Relaxed structures: Fm-3m LaSe(100) on P63/mmc WB2(0001)

5 cells of LaSe(100) on 12 of WB2(0001), with [001] along [11-20]; the film is strained by +2.7% and −1.2% in the plane and +0.0% along its normal. The learned potential PET-MAD placed the film on the substrate, for up to three pairs of terminations. DFT then relaxed up to 6 Å on each side of the interface, with the rest of the substrate held and the rest of the film rigid, and the same atoms of each slab alone.

The interface (96 B, 20 La, 20 Se and 48 W atoms), relaxed in r2SCAN+rVV10:
184
Lattice="6.0117 0 0 -3.0059 15.6189 0 0 0 38.4" pbc="T T F"
W 0.001 1.736 6.873
W 3.007 1.736 6.873
W 1.504 4.34 6.873
W 4.51 4.34 6.873
W 0.001 6.943 6.873
W 3.007 6.943 6.873
W -1.502 9.546 6.873
W 1.504 9.546 6.873
W 0.001 12.149 6.873
W 3.007 12.149 6.873
W -1.502 14.752 6.873
W 1.504 14.752 6.873
B 1.505 0.868 8.363
B 4.511 0.868 8.363
B 0.002 3.471 8.363
B 3.008 3.471 8.363
B 1.505 6.074 8.363
B 4.511 6.074 8.363
B 0.002 8.677 8.363
B 3.008 8.677 8.363
B -1.501 11.28 8.363
B 1.505 11.28 8.363
B 0.002 13.884 8.363
B 3.008 13.884 8.363
B 0 1.736 9.009
B 3.006 1.736 9.009
B 1.503 4.339 9.009
B 4.509 4.339 9.009
B 0.001 6.942 9.009
B 3.006 6.942 9.009
B -1.502 9.545 9.009
B 1.503 9.545 9.009
B 0 12.149 9.009
B 3.006 12.149 9.009
B -1.502 14.752 9.009
B 1.503 14.752 9.009
W 1.504 0.867 10.602
W 4.509 0.867 10.602
W 0.001 3.471 10.602
W 3.006 3.471 10.602
W 1.504 6.074 10.602
W 4.509 6.074 10.602
W 0.001 8.677 10.602
W 3.006 8.677 10.602
W -1.502 11.28 10.602
W 1.504 11.28 10.602
W 0.001 13.883 10.602
W 3.006 13.883 10.602
B 0 0 12.178
B 3.006 0 12.178
B 0 1.735 12.178
B 3.006 1.735 12.178
B 1.503 2.603 12.178
B 4.509 2.603 12.178
B 1.503 4.339 12.178
B 4.509 4.339 12.178
B 0 5.206 12.178
B 3.006 5.206 12.178
B 0 6.942 12.178
B 3.006 6.942 12.178
B -1.503 7.809 12.178
B 1.503 7.809 12.178
B -1.503 9.545 12.178
B 1.503 9.545 12.178
B 0 10.413 12.178
B 3.006 10.413 12.178
B 0 12.148 12.178
B 3.006 12.148 12.178
B -1.503 13.016 12.178
B 1.503 13.016 12.178
B -1.503 14.751 12.178
B 1.503 14.751 12.178
W 1.503 0.868 13.771
W 4.509 0.868 13.771
W 0 3.471 13.771
W 3.006 3.471 13.771
W 1.503 6.074 13.771
W 4.509 6.074 13.771
W 0 8.677 13.771
W 3.006 8.677 13.771
W -1.503 11.28 13.771
W 1.503 11.28 13.771
W 0 13.883 13.771
W 3.006 13.883 13.771
B 0 1.735 15.371
B 3.006 1.735 15.367
B 1.503 4.338 15.378
B 4.509 4.338 15.378
B 0 6.937 15.385
B 3.006 6.936 15.379
B -1.502 9.541 15.376
B 1.503 9.541 15.376
B 0 12.141 15.37
B 3.006 12.141 15.37
B -1.503 14.749 15.357
B 1.504 14.749 15.358
B 1.503 0.87 15.993
B 4.509 0.87 15.993
B 0 3.471 16.004
B 3.006 3.469 15.999
B 1.502 6.072 16.013
B 4.509 6.072 16.013
B 0 8.676 16.013
B 3.006 8.669 16.005
B -1.502 11.278 16.004
B 1.502 11.278 16.004
B 0 13.882 15.99
B 3.006 13.877 15.991
W 3.006 1.736 17.546
W -1.502 14.748 17.527
W 1.501 14.748 17.527
W 0.001 1.737 17.554
W 1.512 4.325 17.566
W 4.499 4.325 17.566
W 0.001 6.948 17.579
W 3.006 6.945 17.567
W -1.514 9.536 17.565
W 1.513 9.536 17.565
W 3.006 12.149 17.55
W 0 12.157 17.555
B 1.502 0.848 19.143
B 4.51 0.848 19.142
B -0.001 3.456 19.132
B -0.001 10.428 19.113
B -1.498 13.034 19.142
B 1.498 13.034 19.144
B 0 13.89 19.143
B 3.006 13.898 19.117
B 0 15.599 19.111
B 3.006 15.611 19.145
B 1.501 2.583 19.222
B 4.51 2.583 19.221
B 3.006 3.443 19.193
B 0 5.191 19.157
B 3.006 5.193 19.175
B 1.5 6.062 19.216
B 4.511 6.063 19.213
B -1.498 7.818 19.218
B 1.498 7.818 19.221
B 0 8.694 19.169
B 3.006 8.679 19.185
B 3.006 10.429 19.185
B -1.502 11.297 19.221
B 1.502 11.296 19.222
La 3.019 1.147 21.534
La 3.019 6.949 21.529
La 3.019 12.767 21.55
La 0.023 4.004 21.749
La 0.024 9.912 21.735
Se 0.015 0.917 22.382
Se 0.015 6.96 22.438
Se 0.014 12.979 22.392
Se 3.028 4.011 22.493
Se 3.028 9.896 22.489
Se 3.023 0.709 25.2
Se 0.019 3.844 25.241
Se 0.019 10.057 25.245
Se 3.024 13.192 25.199
La 0.017 0.717 25.31
Se 3.024 6.951 25.261
La 0.018 13.184 25.315
La 3.025 3.837 25.414
La 0.018 6.952 25.385
La 3.025 10.064 25.412
Se 0.018 0.702 28.354
La 3.024 0.704 28.401
La 0.018 3.828 28.401
Se 3.023 3.826 28.354
Se 0.018 6.95 28.354
La 3.024 6.951 28.401
La 0.018 10.075 28.401
Se 3.023 10.074 28.354
Se 0.017 13.197 28.354
La 3.024 13.199 28.401
La 0.015 0.707 31.247
La 3.02 3.831 31.247
La 0.015 6.955 31.247
La 3.02 10.079 31.247
La 0.015 13.203 31.247
Se 3.022 0.707 31.541
Se 0.016 3.831 31.541
Se 3.022 6.955 31.541
Se 0.016 10.079 31.541
Se 3.022 13.203 31.541

The strained slab of Fm-3m LaSe(100) alone (20 La and 20 Se atoms), relaxed in r2SCAN+rVV10:
40
Lattice="6.0117 0 0 -3.0059 15.6189 0 0 0 22.4" pbc="T T F"
Se 0.021 0.7 6.494
Se 3.027 3.824 6.494
Se 0.021 6.948 6.494
Se 3.027 10.072 6.494
Se 0.021 13.195 6.494
La 3.027 0.7 6.811
La 0.021 3.824 6.811
La 3.027 6.948 6.811
La 0.021 10.072 6.811
La 3.027 13.195 6.811
La 0.022 0.698 9.628
La 3.028 3.822 9.628
La 0.022 6.946 9.628
La 3.028 10.069 9.628
La 0.022 13.193 9.628
Se 3.028 0.698 9.727
Se 0.022 3.822 9.727
Se 3.028 6.946 9.727
Se 0.022 10.069 9.727
Se 3.028 13.193 9.727
Se 0.022 0.697 12.685
La 3.029 0.698 12.732
La 0.023 3.822 12.732
Se 3.028 3.821 12.685
Se 0.022 6.944 12.685
La 3.029 6.946 12.732
La 0.023 10.069 12.732
Se 3.028 10.068 12.685
Se 0.022 13.192 12.685
La 3.029 13.193 12.732
La 0.019 0.702 15.578
La 3.025 3.826 15.578
La 0.02 6.949 15.578
La 3.025 10.073 15.578
La 0.02 13.197 15.578
Se 3.026 0.702 15.871
Se 0.021 3.826 15.871
Se 3.027 6.949 15.871
Se 0.021 10.073 15.871
Se 3.026 13.197 15.871

The interface (96 B, 20 La, 20 Se and 48 W atoms), relaxed in r2SCAN+rVV10:
184
Lattice="6.0117 0 0 -3.0059 15.6189 0 0 0 38.4" pbc="T T F"
B 0.001 1.734 7.089
B 3.007 1.734 7.089
B 1.505 2.602 7.102
B 4.511 2.602 7.102
B 1.504 4.337 7.089
B 4.51 4.337 7.089
B 0.002 5.205 7.102
B 3.008 5.205 7.102
B 0.001 6.94 7.089
B 3.007 6.94 7.089
B -1.501 7.808 7.102
B 1.505 7.808 7.102
B -1.502 9.543 7.089
B 1.504 9.543 7.089
B 0.002 10.411 7.102
B 3.008 10.411 7.102
B 0.001 12.146 7.089
B 3.007 12.146 7.089
B -1.501 13.014 7.102
B 1.505 13.014 7.102
B -1.502 14.749 7.089
B 1.504 14.749 7.089
B -3.004 15.617 7.102
B 0.002 15.617 7.102
W 1.506 0.869 8.668
W 4.512 0.869 8.668
W 0.003 3.472 8.668
W 3.009 3.472 8.668
W 1.506 6.075 8.668
W 4.512 6.075 8.668
W 0.003 8.678 8.668
W 3.009 8.678 8.668
W -1.5 11.281 8.668
W 1.506 11.281 8.668
W 0.003 13.884 8.668
W 3.009 13.884 8.668
B 0 1.735 10.256
B 3.006 1.735 10.256
B 1.503 4.338 10.256
B 4.509 4.338 10.256
B 0 6.941 10.256
B 3.006 6.941 10.256
B -1.503 9.544 10.256
B 1.503 9.544 10.256
B 0 12.147 10.256
B 3.006 12.147 10.256
B -1.503 14.75 10.256
B 1.503 14.75 10.256
B 1.503 0.865 10.907
B 4.509 0.865 10.907
B 0 3.468 10.907
B 3.006 3.468 10.907
B 1.503 6.071 10.907
B 4.509 6.071 10.907
B 0 8.674 10.907
B 3.006 8.674 10.907
B -1.503 11.277 10.907
B 1.503 11.277 10.907
B 0 13.881 10.907
B 3.006 13.881 10.907
W 0 1.735 12.467
W 3.006 1.735 12.467
W 1.503 4.339 12.467
W 4.509 4.339 12.467
W 0 6.942 12.467
W 3.006 6.942 12.467
W -1.503 9.545 12.467
W 1.503 9.545 12.467
W 0 12.148 12.467
W 3.006 12.148 12.467
W -1.503 14.751 12.467
W 1.503 14.751 12.467
B 0 0 14.06
B 3.006 0 14.06
B 1.503 0.868 14.06
B 4.509 0.868 14.06
B 1.503 2.603 14.06
B 4.509 2.603 14.06
B 0 3.471 14.06
B 3.006 3.471 14.06
B 0 5.206 14.06
B 3.006 5.206 14.06
B 1.503 6.074 14.06
B 4.509 6.074 14.06
B -1.503 7.809 14.06
B 1.503 7.809 14.06
B 0 8.677 14.06
B 3.006 8.677 14.06
B 0 10.413 14.06
B 3.006 10.413 14.06
B -1.503 11.28 14.06
B 1.503 11.28 14.06
B -1.503 13.016 14.06
B 1.503 13.016 14.06
B 0 13.883 14.06
B 3.006 13.883 14.06
W 1.504 9.543 15.642
W 0.001 12.15 15.648
W 3.006 12.15 15.649
W 0.014 1.745 15.665
W 2.993 1.744 15.665
W 1.503 4.336 15.673
W 4.509 4.325 15.664
W 0.008 6.946 15.652
W 2.999 6.945 15.652
W -1.502 9.537 15.658
W 1.503 14.738 15.656
W -1.502 14.754 15.657
B 4.509 0.866 17.241
B 4.509 6.088 17.232
B 1.503 0.853 17.305
B 0.026 3.472 17.285
B 2.98 3.472 17.285
B 1.503 6.059 17.299
B 0.022 8.679 17.263
B 2.984 8.679 17.264
B -1.503 11.286 17.252
B 1.503 11.272 17.256
B -0.021 13.876 17.268
B 3.027 13.876 17.268
B 0.039 1.741 17.922
B 2.966 1.742 17.921
B 4.509 4.332 17.883
B 0.037 6.964 17.894
B 2.969 6.965 17.894
B -1.503 9.539 17.873
B 1.503 9.555 17.912
B -0.013 12.137 17.893
B 3.02 12.137 17.893
B -1.503 14.739 17.934
B 1.503 14.731 17.883
B 1.503 4.348 17.963
W 4.508 0.843 19.316
W 4.508 6.101 19.306
W -0.09 3.479 19.437
W 3.096 3.48 19.437
W -0.038 8.694 19.395
W 3.045 8.695 19.395
W -1.502 11.216 19.373
W 1.503 11.324 19.383
W 0.026 13.848 19.402
W 2.979 13.848 19.403
W 1.503 0.835 19.493
W 1.503 6.109 19.488
Se -1.502 9.618 21.673
Se 1.503 12.912 21.684
La 4.51 0.396 21.983
Se 4.51 3.459 21.979
La 4.51 6.506 21.98
La 1.504 9.593 22.098
La -1.503 12.9 22.079
Se 1.504 0.405 22.226
La 1.503 3.43 22.167
Se 1.503 6.478 22.233
Se 4.509 0.323 25.06
La 4.51 3.452 25.111
Se 4.51 6.578 25.054
La -1.504 9.715 25.081
Se -1.502 12.819 25.147
La 1.505 12.806 25.067
La 1.503 0.312 25.167
Se 1.504 3.454 25.191
La 1.504 6.591 25.171
Se 1.503 9.704 25.156
Se 1.503 0.328 28.135
Se 4.509 3.452 28.135
Se 1.503 6.576 28.135
Se -1.503 9.699 28.135
Se 1.503 12.823 28.135
La 4.509 0.329 28.182
La 1.503 3.453 28.182
La 4.509 6.577 28.182
La 1.503 9.701 28.182
La -1.502 12.825 28.182
La 1.5 0.333 31.028
La 4.506 3.457 31.028
La 1.5 6.581 31.028
La -1.506 9.704 31.028
La 1.5 12.828 31.028
Se 4.507 0.333 31.322
Se 1.501 3.457 31.322
Se 4.507 6.581 31.322
Se 1.501 9.704 31.322
Se -1.505 12.828 31.322
